Relaxed structures: P-3m1 HfS2(0001) on Pn-3m Cu2O(111)

3 cells of HfS2(0001) on 1 of Cu2O(111), with [01-10] along [10-1]; the film is strained by −4.6% and −4.6% in the plane and +4.4% along its normal. The learned potential PET-MAD placed the film on the substrate, for up to three pairs of terminations. DFT then relaxed up to 6 Å on each side of the interface, with the rest of the substrate held and the rest of the film rigid, and the same atoms of each slab alone.

The strained slab of P-3m1 HfS2(0001) alone (12 Hf and 24 S atoms), relaxed in r2SCAN+rVV10:
36
Lattice="5.996 0 0 -2.998 5.1927 0 0 0 34.56" pbc="T T F"
S 1.76 1.386 6.636
S -1.241 3.116 6.636
S 1.759 4.845 6.637
Hf -0.237 1.382 8.147
Hf 2.761 3.113 8.157
Hf -0.237 4.844 8.151
S 3.762 1.385 9.661
S 0.761 3.115 9.661
S -2.236 4.849 9.66
S 1.758 1.381 12.694
S -1.24 3.112 12.694
S 1.758 4.843 12.694
Hf -0.237 1.381 14.207
Hf 2.761 3.112 14.207
Hf -0.237 4.843 14.207
S 3.758 1.382 15.721
S 0.76 3.113 15.721
S -2.238 4.844 15.721
S 1.758 1.381 18.838
S -1.24 3.112 18.838
S 1.758 4.843 18.838
Hf -0.237 1.381 20.351
Hf 2.761 3.112 20.351
Hf -0.237 4.843 20.351
S 3.758 1.382 21.866
S 0.76 3.113 21.866
S -2.238 4.844 21.866
S 1.76 1.379 24.902
S -1.238 3.11 24.902
S 1.76 4.841 24.902
Hf -0.236 1.373 26.41
Hf 2.762 3.104 26.41
Hf -0.236 4.835 26.41
S 3.757 1.377 27.924
S 0.759 3.108 27.924
S -2.239 4.839 27.924
